Relaxed crystal structures

K5CuO2Se (P4/mmm), relaxed in HSEsol:
{"group": "P4/mmm", "cell": {"a": 5.211, "c": 8.753}, "sites": [["K", "1a", 0, 0, 0], ["K", "4i", 0, 0.5, 0.255], ["Cu", "1b", 0, 0, 0.5], ["O", "2g", 0, 0, 0.2973], ["Se", "1c", 0.5, 0.5, 0]]}

K40Cu8PtO16Se7 (I4/mmm), relaxed in HSEsol:
{"group": "I4/mmm", "cell": {"a": 14.749, "c": 17.481}, "sites": [["Pt", "2a", 0, 0, 0], ["Se", "2b", 0, 0, 0.5], ["Se", "4c", 0, 0.5, 0], ["Se", "8h", 0.25, 0.25, 0], ["K", "8i", 0.2514, 0, 0], ["K", "8j", 0.2499, 0.5, 0], ["K", "16m", 0.1247, 0.1247, 0.1265], ["K", "16m", 0.3751, 0.3751, 0.1273], ["K", "32o", 0.1252, 0.3749, 0.1274], ["Cu", "16n", 0, 0.2499, 0.2499], ["O", "16n", 0, 0.25, 0.1485], ["O", "16n", 0, 0.25, 0.3514]]}

K40Cu7GaO16Se8 (Imm2), relaxed in HSEsol:
{"group": "Imm2", "cell": {"a": 14.795, "b": 17.462, "c": 14.777}, "sites": [["Ga", "2a", 0, 0, 0.0541], ["Cu", "2a", 0, 0, 0.5007], ["Cu", "2b", 0, 0.5, 0.0015], ["Cu", "2b", 0, 0.5, 0.5], ["Cu", "4c", 0.2534, 0, 0.2503], ["Cu", "4c", 0.2496, 0, 0.7491], ["O", "4d", 0, 0.0904, 0.9911], ["O", "4d", 0, 0.3982, 0.0012], ["O", "4d", 0, 0.1016, 0.4998], ["O", "4d", 0, 0.3984, 0.4998], ["O", "8e", 0.2528, 0.1019, 0.2507], ["O", "8e", 0.2494, 0.1015, 0.7495], ["K", "4d", 0, 0.2491, -0.0044], ["K", "4d", 0, 0.2498, 0.4958], ["K", "8e", 0.2544, 0.2506, 0.2561], ["Se", "4d", 0, 0.2525, 0.2516], ["Se", "4d", 0, 0.2487, 0.7523], ["Se", "8e", 0.2491, 0.2497, -0.0018], ["K", "8e", 0.1278, 0.1293, 0.1315], ["K", "8e", 0.1235, 0.1196, 0.3722], ["K", "8e", 0.1254, 0.1238, 0.6235], ["K", "8e", 0.1254, 0.1193, 0.8743], ["K", "8e", 0.3757, 0.1236, 0.125], ["K", "8e", 0.3754, 0.1211, 0.376], ["K", "8e", 0.3749, 0.1239, 0.6255], ["K", "8e", 0.375, 0.1217, 0.8747]]}

K40Cu7GaO16Se8 (Imm2), relaxed in HSE06:
{"group": "Imm2", "cell": {"a": 15.003, "b": 17.686, "c": 14.995}, "sites": [["Ga", "2a", 0, 0, 0.052], ["Cu", "2a", 0, 0, 0.5005], ["Cu", "2b", 0, 0.5, 0.0015], ["Cu", "2b", 0, 0.5, 0.4999], ["Cu", "4c", 0.2535, 0, 0.2509], ["Cu", "4c", 0.2499, 0, 0.7488], ["O", "4d", 0, 0.0899, 0.9896], ["O", "4d", 0, 0.3985, 0.0011], ["O", "4d", 0, 0.1013, 0.4998], ["O", "4d", 0, 0.3987, 0.4998], ["O", "8e", 0.2528, 0.1016, 0.2511], ["O", "8e", 0.2497, 0.1012, 0.7492], ["K", "4d", 0, 0.2491, -0.0051], ["K", "4d", 0, 0.2499, 0.4961], ["K", "8e", 0.2547, 0.2507, 0.2562], ["Se", "4d", 0, 0.2523, 0.2517], ["Se", "4d", 0, 0.2488, 0.7521], ["Se", "8e", 0.249, 0.2495, -0.0018], ["K", "8e", 0.1276, 0.1286, 0.1322], ["K", "8e", 0.1238, 0.1198, 0.3727], ["K", "8e", 0.1255, 0.1236, 0.6235], ["K", "8e", 0.1256, 0.1189, 0.874], ["K", "8e", 0.3754, 0.1232, 0.1248], ["K", "8e", 0.3755, 0.1208, 0.376], ["K", "8e", 0.375, 0.124, 0.6254], ["K", "8e", 0.3751, 0.1216, 0.8746]]}

K40BiCu7O16Se8 (Imm2), relaxed in HSEsol:
{"group": "Imm2", "cell": {"a": 14.889, "b": 17.502, "c": 14.747}, "sites": [["Bi", "2a", 0, 0, 0.0667], ["Cu", "2a", 0, 0, 0.4997], ["Cu", "2b", 0, 0.5, 0.0032], ["Cu", "2b", 0, 0.5, 0.4991], ["Cu", "4c", 0.2541, 0, 0.2507], ["Cu", "4c", 0.2495, 0, 0.7496], ["O", "4d", 0, 0.1015, 0.991], ["O", "4d", 0, 0.3986, 0.0026], ["O", "4d", 0, 0.1014, 0.4991], ["O", "4d", 0, 0.3985, 0.4991], ["O", "8e", 0.2543, 0.102, 0.2511], ["O", "8e", 0.2493, 0.1014, 0.75], ["K", "4d", 0, 0.2511, -0.0052], ["K", "4d", 0, 0.2492, 0.4954], ["K", "8e", 0.2586, 0.251, 0.2594], ["Se", "4d", 0, 0.2506, 0.2498], ["Se", "4d", 0, 0.2486, 0.7534], ["Se", "8e", 0.2524, 0.2519, -0.0032], ["K", "8e", 0.138, 0.1353, 0.127], ["K", "8e", 0.124, 0.12, 0.3715], ["K", "8e", 0.1248, 0.1232, 0.6239], ["K", "8e", 0.1281, 0.118, 0.8778], ["K", "8e", 0.3771, 0.1229, 0.1251], ["K", "8e", 0.3754, 0.1196, 0.377], ["K", "8e", 0.3742, 0.1243, 0.6261], ["K", "8e", 0.3757, 0.1223, 0.8741]]}

K40BiCu7O16Se8 (Fmm2), relaxed in HSEsol:
{"group": "Fmm2", "cell": {"a": 20.864, "b": 17.501, "c": 20.997}, "sites": [["Bi", "4a", 0, 0, 0.0497], ["Cu", "4a", 0, 0, 0.2505], ["Cu", "4a", 0, 0, 0.501], ["Cu", "4a", 0, 0, 0.7494], ["Cu", "8d", 0.2505, 0, -0.0017], ["Cu", "8d", 0.2503, 0, 0.2504], ["O", "8c", 0, 0.0977, 0.9926], ["O", "8c", 0, 0.102, 0.2518], ["O", "8c", 0, 0.1015, 0.5006], ["O", "8c", 0, 0.1013, 0.7498], ["O", "16e", 0.2502, 0.1015, -0.0012], ["O", "16e", 0.25, 0.1014, 0.25], ["K", "8c", 0, 0.251, 0.9931], ["K", "8c", 0, 0.2519, 0.2633], ["K", "8b", 0.25, 0.25, 0.0019], ["K", "8b", 0.25, 0.25, 0.2462], ["Se", "16e", 0.1275, 0.2531, 0.1248], ["Se", "16e", 0.1228, 0.2506, 0.3752], ["K", "8c", 0, 0.1463, 0.136], ["K", "8c", 0, 0.1175, 0.3757], ["K", "8c", 0, 0.124, 0.6253], ["K", "8c", 0, 0.1174, 0.8736], ["K", "16e", 0.2476, 0.1192, 0.1243], ["K", "16e", 0.25, 0.1246, 0.3746], ["K", "16e", 0.1256, 0.1212, 0.0021], ["K", "16e", 0.1253, 0.1207, 0.2486], ["K", "16e", 0.1254, 0.1225, 0.5005], ["K", "16e", 0.1255, 0.1227, 0.7485]]}

K40Cu7SbO16Se8 (Fmm2), relaxed in HSEsol:
{"group": "Fmm2", "cell": {"a": 20.856, "b": 17.454, "c": 21.058}, "sites": [["Sb", "4a", 0, 0, 0.0421], ["Cu", "4a", 0, 0, 0.2535], ["Cu", "4a", 0, 0, 0.5012], ["Cu", "4a", 0, 0, 0.7481], ["Cu", "8d", 0.2509, 0, -0.0016], ["Cu", "8d", 0.2504, 0, 0.2502], ["O", "8c", 0, 0.0926, 0.9886], ["O", "8c", 0, 0.1021, 0.2539], ["O", "8c", 0, 0.1019, 0.5008], ["O", "8c", 0, 0.1016, 0.7486], ["O", "16e", 0.2505, 0.1017, -0.0012], ["O", "16e", 0.2502, 0.1017, 0.2499], ["K", "8c", 0, 0.2494, 0.9949], ["K", "8c", 0, 0.2513, 0.2606], ["K", "8b", 0.25, 0.25, 0.0014], ["K", "8b", 0.25, 0.25, 0.2466], ["Se", "16e", 0.1264, 0.2513, 0.1246], ["Se", "16e", 0.123, 0.2512, 0.3753], ["K", "8c", 0, 0.138, 0.1369], ["K", "8c", 0, 0.1194, 0.3767], ["K", "8c", 0, 0.1248, 0.6249], ["K", "8c", 0, 0.1186, 0.8714], ["K", "16e", 0.2475, 0.1196, 0.1242], ["K", "16e", 0.2502, 0.1243, 0.3746], ["K", "16e", 0.1257, 0.1196, 0.0016], ["K", "16e", 0.1253, 0.1209, 0.2498], ["K", "16e", 0.1252, 0.123, 0.5006], ["K", "16e", 0.1254, 0.1229, 0.7478]]}

K40Cu7AsO16Se8 (Fmm2), relaxed in HSEsol:
{"group": "Fmm2", "cell": {"a": 20.823, "b": 17.4, "c": 21.022}, "sites": [["As", "4a", 0, 0, 0.0356], ["Cu", "4a", 0, 0, 0.2541], ["Cu", "4a", 0, 0, 0.5006], ["Cu", "4a", 0, 0, 0.7474], ["Cu", "8d", 0.2512, 0, -0.001], ["Cu", "8d", 0.2505, 0, 0.2502], ["O", "8c", 0, 0.0844, 0.987], ["O", "8c", 0, 0.1021, 0.2537], ["O", "8c", 0, 0.1023, 0.5004], ["O", "8c", 0, 0.1018, 0.7479], ["O", "16e", 0.2504, 0.1019, -0.0007], ["O", "16e", 0.2503, 0.1019, 0.2499], ["K", "8c", 0, 0.2482, 0.9971], ["K", "8c", 0, 0.2505, 0.2548], ["K", "8b", 0.25, 0.25, 0.0006], ["K", "8b", 0.25, 0.25, 0.2481], ["Se", "16e", 0.1246, 0.2492, 0.1242], ["Se", "16e", 0.1233, 0.252, 0.3757], ["K", "8c", 0, 0.126, 0.1338], ["K", "8c", 0, 0.1219, 0.3765], ["K", "8c", 0, 0.1249, 0.6243], ["K", "8c", 0, 0.1195, 0.8706], ["K", "16e", 0.2479, 0.1209, 0.1243], ["K", "16e", 0.2505, 0.1239, 0.3749], ["K", "16e", 0.1246, 0.1153, 0.0022], ["K", "16e", 0.1253, 0.1215, 0.2503], ["K", "16e", 0.1251, 0.1236, 0.5003], ["K", "16e", 0.1252, 0.1232, 0.7478]]}

K40Cu7PO16Se8 (Fmm2), relaxed in r2SCAN:
{"group": "Fmm2", "cell": {"a": 21.037, "b": 17.491, "c": 21.222}, "sites": [["P", "4a", 0, 0, 0.0293], ["Cu", "4a", 0, 0, 0.2549], ["Cu", "4a", 0, 0, 0.5005], ["Cu", "4a", 0, 0, 0.7478], ["Cu", "8d", 0.251, 0, -0.0013], ["Cu", "8d", 0.2507, 0, 0.2503], ["O", "8c", 0, 0.0763, 0.9862], ["O", "8c", 0, 0.102, 0.2538], ["O", "8c", 0, 0.1022, 0.5004], ["O", "8c", 0, 0.1018, 0.7481], ["O", "16e", 0.2501, 0.1019, -0.0008], ["O", "16e", 0.2503, 0.102, 0.2499], ["K", "8c", 0, 0.2493, 0.999], ["K", "8c", 0, 0.2498, 0.2512], ["K", "8b", 0.25, 0.25, 0.0005], ["K", "8b", 0.25, 0.25, 0.2481], ["Se", "16e", 0.1238, 0.2491, 0.1237], ["Se", "16e", 0.1232, 0.2527, 0.3762], ["K", "8c", 0, 0.1187, 0.1325], ["K", "8c", 0, 0.1221, 0.3762], ["K", "8c", 0, 0.1228, 0.6243], ["K", "8c", 0, 0.1203, 0.8701], ["K", "16e", 0.2473, 0.1195, 0.1243], ["K", "16e", 0.2503, 0.1229, 0.3749], ["K", "16e", 0.1248, 0.1142, 0.0027], ["K", "16e", 0.1251, 0.1202, 0.2499], ["K", "16e", 0.1253, 0.1224, 0.5], ["K", "16e", 0.1253, 0.1224, 0.748]]}

K40Cu7AsO16Se8 (Imm2), relaxed in HSEsol:
{"group": "Imm2", "cell": {"a": 14.851, "b": 17.4, "c": 14.758}, "sites": [["As", "2a", 0, 0, 0.0507], ["Cu", "2a", 0, 0, 0.5001], ["Cu", "2b", 0, 0.5, 0.0017], ["Cu", "2b", 0, 0.5, 0.4994], ["Cu", "4c", 0.2541, 0, 0.2525], ["Cu", "4c", 0.2512, 0, 0.7482], ["O", "4d", 0, 0.0876, 0.9855], ["O", "4d", 0, 0.3977, 0.0013], ["O", "4d", 0, 0.1019, 0.4997], ["O", "4d", 0, 0.398, 0.4994], ["O", "8e", 0.2535, 0.1022, 0.252], ["O", "8e", 0.2508, 0.1018, 0.7488], ["K", "4d", 0, 0.2477, -0.0034], ["K", "4d", 0, 0.2497, 0.4975], ["K", "8e", 0.254, 0.2504, 0.2544], ["Se", "4d", 0, 0.2486, 0.2484], ["Se", "4d", 0, 0.2473, 0.7534], ["Se", "8e", 0.2498, 0.249, -0.0015], ["K", "8e", 0.1331, 0.1237, 0.127], ["K", "8e", 0.1247, 0.1213, 0.3733], ["K", "8e", 0.1253, 0.1233, 0.6242], ["K", "8e", 0.1295, 0.1165, 0.8762], ["K", "8e", 0.3761, 0.1227, 0.1253], ["K", "8e", 0.3757, 0.1222, 0.3765], ["K", "8e", 0.3751, 0.1249, 0.6249], ["K", "8e", 0.3758, 0.1225, 0.874]]}

K40Cu7AsO16Se8 (P1), relaxed in HSEsol:
{"group": "P1", "cell": {"a": 14.909, "b": 14.832, "c": 13.565, "alpha": 57.39, "beta": 56.64, "gamma": 89.41}, "sites": [["As", "1a", 0.0129, 0.0448, -0.0144], ["Cu", "1a", 0.5011, 0.0021, -0.001], ["Cu", "1a", -0.0041, 0.4981, -0.0002], ["Cu", "1a", 0.5, 0.4999, 0.0009], ["Cu", "1a", 0.2553, 0.2558, 0.0001], ["Cu", "1a", 0.7494, 0.2527, -0.0061], ["Cu", "1a", 0.2487, 0.7432, 0.0032], ["Cu", "1a", 0.7438, 0.7442, 0.0024], ["O", "1a", 0.9108, 0.91, 0.086], ["O", "1a", 0.0949, 0.1107, 0.7928], ["O", "1a", 0.1135, 1.0092, 0.011], ["O", "1a", 0.3977, 0.8992, 0.2029], ["O", "1a", 0.8932, 0.3917, 0.2034], ["O", "1a", 0.3984, 0.394, 0.2045], ["O", "1a", 0.1534, 0.1522, 0.204], ["O", "1a", 0.6475, 0.1466, 0.1973], ["O", "1a", 0.64, 0.6392, 0.2055], ["O", "1a", 0.6032, 0.1037, 0.7955], ["O", "1a", 0.0999, 0.6046, 0.7967], ["O", "1a", 0.6009, 0.6056, 0.7973], ["O", "1a", 0.3553, 0.357, 0.7965], ["O", "1a", 0.8516, 0.3593, 0.7905], ["O", "1a", 0.3532, 0.8582, 0.7937], ["O", "1a", 0.8495, 0.8519, 0.7996], ["K", "1a", 0.0094, 0.0123, 0.5054], ["K", "1a", 0.4954, 0.0026, 0.5002], ["K", "1a", -0.0183, 0.512, 0.5027], ["K", "1a", 0.4902, 0.4975, 0.5026], ["K", "1a", 0.2473, 0.2345, 0.5021], ["K", "1a", 0.7421, 0.242, 0.5002], ["K", "1a", 0.2567, 0.7499, 0.5024], ["K", "1a", 0.7435, 0.7447, 0.5134], ["Se", "1a", 0.2457, 0, 0.5052], ["Se", "1a", 0.7523, -0.0029, 0.4913], ["Se", "1a", -0.002, 0.2499, 0.5003], ["Se", "1a", -0.0057, 0.748, 0.496], ["Se", "1a", 0.5021, 0.2491, 0.4994], ["Se", "1a", 0.5003, 0.7508, 0.4975], ["Se", "1a", 0.251, 0.5061, 0.498], ["Se", "1a", 0.7528, 0.5062, 0.4967], ["K", "1a", 0.0209, 0.0106, 0.2399], ["K", "1a", 0.0011, 0.2493, 0.244], ["K", "1a", -0.0079, 0.4905, 0.2487], ["K", "1a", 1.0106, 0.7827, 0.2018], ["K", "1a", 0.2513, 0.002, 0.2476], ["K", "1a", 0.2549, 0.2572, 0.2399], ["K", "1a", 0.2524, 0.4927, 0.254], ["K", "1a", 0.254, 0.7604, 0.2442], ["K", "1a", 0.498, 0.0023, 0.2465], ["K", "1a", 0.5031, 0.2508, 0.245], ["K", "1a", 0.4956, 0.4953, 0.2518], ["K", "1a", 0.5009, 0.752, 0.2394], ["K", "1a", 0.7453, 0.0012, 0.2358], ["K", "1a", 0.7551, 0.2467, 0.2393], ["K", "1a", 0.7471, 0.4963, 0.2451], ["K", "1a", 0.7334, 0.7321, 0.259], ["K", "1a", 0.2575, 0.2444, 0.7614], ["K", "1a", 0.2449, 0.4979, 0.761], ["K", "1a", 0.2404, 0.7502, 0.7642], ["K", "1a", 0.2447, -0.0025, 0.7812], ["K", "1a", 0.5011, 0.2515, 0.7544], ["K", "1a", 0.4962, 0.502, 0.7542], ["K", "1a", 0.4914, 0.7477, 0.7602], ["K", "1a", 0.4945, 0.9943, 0.7607], ["K", "1a", 0.7494, 0.2491, 0.7507], ["K", "1a", 0.7403, 0.4964, 0.7648], ["K", "1a", 0.7489, 0.7541, 0.7506], ["K", "1a", 0.7489, 0.9996, 0.7519], ["K", "1a", 1.0061, 0.2696, 0.7317], ["K", "1a", 0.999, 0.5022, 0.751], ["K", "1a", 0.9976, 0.7502, 0.7497], ["K", "1a", 0.9734, 0.9702, 0.8094]]}
